Relaxed structures: I4/mcm Zr2Ni(110) on Im-3m W(110)

3 cells of Zr2Ni(110) on 10 of W(110), with [1-1-1] along [1-13]; the film is strained by +0.0% and −1.5% in the plane and +0.8% along its normal. The learned potential PET-MAD placed the film on the substrate, for up to three pairs of terminations. DFT then relaxed up to 6 Å on each side of the interface, with the rest of the substrate held and the rest of the film rigid, and the same atoms of each slab alone.

The interface (18 Ni, 60 W and 36 Zr atoms), relaxed in r2SCAN+rVV10:
114
Lattice="0.9119 5.1584 0 -13.6782 0 0 0 0 38.4" pbc="T T F"
W -12.765 1.292 6.513
W -10.03 1.292 6.513
W -7.294 1.292 6.513
W -4.559 1.292 6.513
W -1.823 1.292 6.513
W -10.942 3.872 6.513
W -8.206 3.872 6.513
W -5.47 3.872 6.513
W -2.735 3.872 6.513
W 0.001 3.872 6.513
W -10.941 0.001 8.664
W -8.206 0.001 8.664
W -5.47 0.001 8.664
W -2.734 0.001 8.664
W 0.001 0.001 8.664
W -11.853 2.58 8.664
W -9.118 2.58 8.664
W -6.382 2.58 8.664
W -3.646 2.58 8.664
W -0.911 2.58 8.664
W -12.766 1.29 10.892
W -10.031 1.29 10.892
W -7.295 1.29 10.892
W -4.559 1.29 10.892
W -1.824 1.29 10.892
W -10.943 3.869 10.892
W -8.207 3.869 10.892
W -5.471 3.869 10.892
W -2.736 3.869 10.892
W 0 3.869 10.892
W -10.94 0.002 13.122
W -8.203 0.004 13.128
W -5.472 0 13.132
W -11.855 2.58 13.12
W -9.113 2.58 13.125
W -6.381 2.581 13.132
W -3.651 2.578 13.132
W -0.919 2.579 13.125
W -1.829 5.155 13.128
W 0.909 5.157 13.122
W -12.775 1.279 15.339
W -10.028 1.297 15.344
W -10.935 3.881 15.339
W -0.004 3.863 15.343
W -7.292 1.297 15.374
W -4.56 1.286 15.377
W -1.823 1.277 15.363
W -8.21 3.883 15.363
W -5.472 3.874 15.377
W -2.741 3.863 15.374
W -0.941 2.549 17.538
W -11.856 2.58 17.497
W -9.092 2.613 17.539
W -13.653 0.009 17.601
W -5.472 0.001 17.574
W -8.207 0.067 17.593
W -6.394 2.588 17.608
W -3.64 2.572 17.607
W -1.825 5.095 17.592
W -10.059 5.152 17.6
Zr -1.55 0.894 19.943
Zr -4.51 1.235 19.926
Zr -10.407 1.927 19.895
Zr 0.367 3.244 19.894
Zr -5.531 3.932 19.925
Zr -8.49 4.277 19.945
Zr -7.466 1.527 20.531
Zr -2.576 3.644 20.517
Zr -12.316 0.007 21.133
Ni -5.478 0.008 22.036
Ni -3.054 0.988 22.094
Ni -0.613 1.831 22.091
Ni -11.861 2.587 22.06
Ni -9.432 3.343 22.091
Ni -6.989 4.187 22.095
Zr -9.819 0.814 22.831
Zr -5.021 2.588 22.822
Zr -0.228 4.361 22.829
Zr -6.948 0.31 24.335
Zr -12.816 1.404 24.321
Zr -10.91 3.772 24.322
Zr -3.099 4.867 24.336
Zr -2.091 2.039 24.366
Zr -7.956 3.137 24.364
Zr -9.888 0.869 25.841
Zr -5.025 2.589 25.841
Zr -0.162 4.308 25.841
Ni -5.48 0.008 26.638
Ni -3.05 0.868 26.638
Ni -0.617 1.727 26.638
Ni -11.865 2.587 26.638
Ni -9.431 3.447 26.638
Ni -7.002 4.307 26.638
Zr -12.32 0.008 27.445
Zr -7.457 1.728 27.445
Zr -2.593 3.447 27.445
Zr -1.574 0.549 28.98
Zr -4.532 1.185 28.981
Zr -10.389 2.269 28.98
Zr 0.331 2.904 28.981
Zr -5.525 3.988 28.98
Zr -8.483 4.624 28.981
Zr -12.323 0.011 30.395
Zr -7.46 1.731 30.395
Zr -2.597 3.45 30.395
Ni -5.487 0.01 31.247
Ni -3.05 0.868 31.249
Ni -0.623 1.729 31.247
Ni -11.864 2.588 31.249
Ni -9.438 3.449 31.247
Ni -7.001 4.307 31.249
Zr -9.889 0.867 31.902
Zr -5.025 2.586 31.902
Zr -0.162 4.306 31.902

The strained slab of I4/mcm Zr2Ni(110) alone (18 Ni and 36 Zr atoms), relaxed in r2SCAN+rVV10:
54
Lattice="0.9119 5.1584 0 -13.6782 0 0 0 0 25.6" pbc="T T F"
Zr -1.531 0.5 6.844
Zr -4.572 1.255 6.843
Zr -10.345 2.22 6.843
Zr 0.293 2.974 6.843
Zr -5.482 3.939 6.844
Zr -8.523 4.694 6.843
Zr -12.321 0.017 8.046
Zr -7.458 1.737 8.046
Zr -2.595 3.456 8.047
Ni -3.05 0.876 8.947
Ni -11.865 2.596 8.947
Ni -7.002 4.315 8.947
Ni -5.482 0.016 8.963
Ni -0.618 1.736 8.963
Ni -9.433 3.455 8.963
Zr -9.889 0.876 9.752
Zr -5.026 2.595 9.752
Zr -0.162 4.314 9.752
Zr -6.961 0.331 11.227
Zr -12.816 1.419 11.227
Zr -2.098 2.05 11.227
Zr -7.953 3.138 11.227
Zr -10.913 3.77 11.227
Zr -3.09 4.858 11.227
Zr -9.89 0.875 12.745
Zr -5.026 2.594 12.745
Zr -0.163 4.314 12.745
Ni -5.481 0.013 13.542
Ni -3.052 0.873 13.542
Ni -0.618 1.733 13.542
Ni -11.866 2.593 13.542
Ni -9.433 3.452 13.542
Ni -7.003 4.312 13.542
Zr -12.321 0.014 14.349
Zr -7.458 1.733 14.349
Zr -2.595 3.453 14.349
Zr -1.575 0.555 15.884
Zr -4.533 1.19 15.885
Zr -10.39 2.274 15.884
Zr 0.33 2.91 15.885
Zr -5.527 3.994 15.884
Zr -8.485 4.629 15.885
Zr -12.325 0.017 17.299
Zr -7.461 1.736 17.299
Zr -2.598 3.456 17.299
Ni -5.488 0.015 18.151
Ni -3.051 0.874 18.153
Ni -0.625 1.735 18.151
Ni -11.866 2.593 18.153
Ni -9.44 3.454 18.151
Ni -7.002 4.313 18.153
Zr -9.89 0.872 18.806
Zr -5.027 2.592 18.806
Zr -0.163 4.311 18.806

The interface (18 Ni, 60 W and 36 Zr atoms), relaxed in r2SCAN+rVV10:
114
Lattice="0.9119 5.1584 0 -13.6782 0 0 0 0 38.4" pbc="T T F"
W -12.765 1.292 6.704
W -10.03 1.292 6.704
W -7.294 1.292 6.704
W -4.559 1.292 6.704
W -1.823 1.292 6.704
W -10.942 3.872 6.704
W -8.206 3.872 6.704
W -5.47 3.872 6.704
W -2.735 3.872 6.704
W 0.001 3.872 6.704
W -10.941 0.001 8.855
W -8.206 0.001 8.855
W -5.47 0.001 8.855
W -2.734 0.001 8.855
W 0.001 0.001 8.855
W -11.853 2.58 8.855
W -9.118 2.58 8.855
W -6.382 2.58 8.855
W -3.646 2.58 8.855
W -0.911 2.58 8.855
W -12.766 1.29 11.083
W -10.031 1.29 11.083
W -7.295 1.29 11.083
W -4.559 1.29 11.083
W -1.824 1.29 11.083
W -10.943 3.869 11.083
W -8.207 3.869 11.083
W -5.471 3.869 11.083
W -2.736 3.869 11.083
W 0 3.869 11.083
W -10.934 0.008 13.312
W -11.851 2.582 13.31
W -9.114 2.582 13.33
W -6.384 2.579 13.316
W -3.656 2.571 13.312
W -0.917 2.58 13.318
W -12.761 5.157 13.318
W -7.295 5.158 13.317
W -4.565 5.155 13.33
W -1.827 5.155 13.31
W -12.78 1.297 15.535
W -1.81 1.282 15.535
W -2.751 3.837 15.539
W -10.927 3.9 15.54
W 0 3.869 15.54
W -10.019 1.318 15.557
W -7.295 1.289 15.57
W -4.571 1.261 15.556
W -8.209 3.868 15.561
W -5.469 3.87 15.561
W -11.845 2.72 17.627
W -1.833 5.017 17.625
W -10.951 0.05 17.741
W -8.196 0.067 17.72
W -6.394 2.512 17.719
W -3.639 2.529 17.741
W 0.004 0.069 17.859
W -0.916 2.51 17.858
W -9.129 2.63 17.952
W -4.55 5.107 17.951
Ni -7.293 1.287 19.928
Ni -2.494 3.368 19.931
Ni 0.003 3.864 19.918
Ni -11.178 4.368 19.932
Ni -9.675 0.331 20.001
Zr -2.779 0.779 19.989
Zr -11.802 1.799 19.991
Ni -4.91 2.242 20.001
Zr -6.836 3.866 20.051
Zr -0.451 1.283 21.206
Zr -9.296 2.875 21.179
Zr -4.375 4.857 21.178
Zr -12.203 3.519 22.61
Zr -1.467 4.21 22.607
Zr -8.244 0.126 22.7
Zr -11.202 0.629 22.682
Zr -3.379 1.942 22.682
Zr -6.336 2.447 22.699
Zr -0.452 1.286 24.17
Zr -9.272 2.979 24.173
Zr -4.398 4.753 24.172
Ni -9.722 0.426 24.971
Ni -7.292 1.286 24.971
Ni -4.859 2.146 24.971
Ni -2.429 3.006 24.971
Ni 0.004 3.865 24.971
Ni -11.244 4.725 24.971
Zr -2.883 0.426 25.769
Zr -11.698 2.145 25.769
Zr -6.834 3.865 25.769
Zr -5.814 0.974 27.287
Zr -8.771 1.599 27.288
Zr -0.951 2.694 27.287
Zr -3.908 3.318 27.288
Zr -9.766 4.413 27.287
Zr -12.723 5.038 27.288
Zr -2.886 0.428 28.803
Zr -11.701 2.147 28.803
Zr -6.838 3.867 28.803
Ni -9.726 0.431 29.583
Ni -7.291 1.291 29.583
Ni -4.862 2.15 29.583
Ni -2.428 3.01 29.583
Ni 0.001 3.87 29.583
Ni -11.242 4.73 29.583
Zr -0.454 1.29 30.543
Zr -9.269 3.01 30.543
Zr -4.406 4.729 30.543
Zr -8.219 0.049 31.697
Zr -11.228 0.82 31.724
Zr -3.356 1.768 31.697
Zr -6.365 2.539 31.724
Zr -12.171 3.488 31.697
Zr -1.502 4.258 31.724

The strained slab of I4/mcm Zr2Ni(110) alone (18 Ni and 36 Zr atoms), relaxed in r2SCAN+rVV10:
54
Lattice="0.9119 5.1584 0 -13.6782 0 0 0 0 25.6" pbc="T T F"
Zr -2.88 0.423 6.823
Zr -11.695 2.143 6.823
Zr -6.832 3.862 6.823
Ni -9.719 0.423 7.407
Ni -7.287 1.283 7.422
Ni -4.856 2.142 7.407
Ni -2.424 3.002 7.422
Ni 0.008 3.862 7.407
Ni -11.239 4.722 7.422
Zr -0.448 1.282 8.323
Zr -9.263 3.002 8.323
Zr -4.399 4.721 8.323
Zr -8.241 0.112 9.728
Zr -11.195 0.732 9.728
Zr -3.377 1.832 9.728
Zr -6.332 2.451 9.728
Zr -12.192 3.551 9.728
Zr -1.469 4.171 9.728
Zr -0.448 1.282 11.263
Zr -9.262 3.001 11.263
Zr -4.399 4.721 11.263
Ni -9.717 0.421 12.054
Ni -7.287 1.281 12.054
Ni -4.854 2.141 12.054
Ni -2.424 3.001 12.054
Ni 0.009 3.86 12.054
Ni -11.239 4.72 12.054
Zr -2.878 0.421 12.852
Zr -11.693 2.14 12.852
Zr -6.83 3.86 12.852
Zr -5.81 0.969 14.369
Zr -8.767 1.594 14.37
Zr -0.946 2.689 14.369
Zr -3.903 3.313 14.37
Zr -9.761 4.408 14.369
Zr -12.718 5.033 14.37
Zr -2.881 0.423 15.886
Zr -11.696 2.142 15.886
Zr -6.833 3.862 15.886
Ni -9.721 0.426 16.666
Ni -7.286 1.286 16.665
Ni -4.857 2.145 16.666
Ni -2.423 3.006 16.665
Ni 0.006 3.865 16.666
Ni -11.238 4.725 16.665
Zr -0.45 1.285 17.626
Zr -9.264 3.005 17.626
Zr -4.401 4.724 17.626
Zr -8.214 0.044 18.78
Zr -11.223 0.815 18.807
Zr -3.351 1.764 18.78
Zr -6.36 2.534 18.807
Zr -12.166 3.483 18.78
Zr -1.497 4.253 18.807
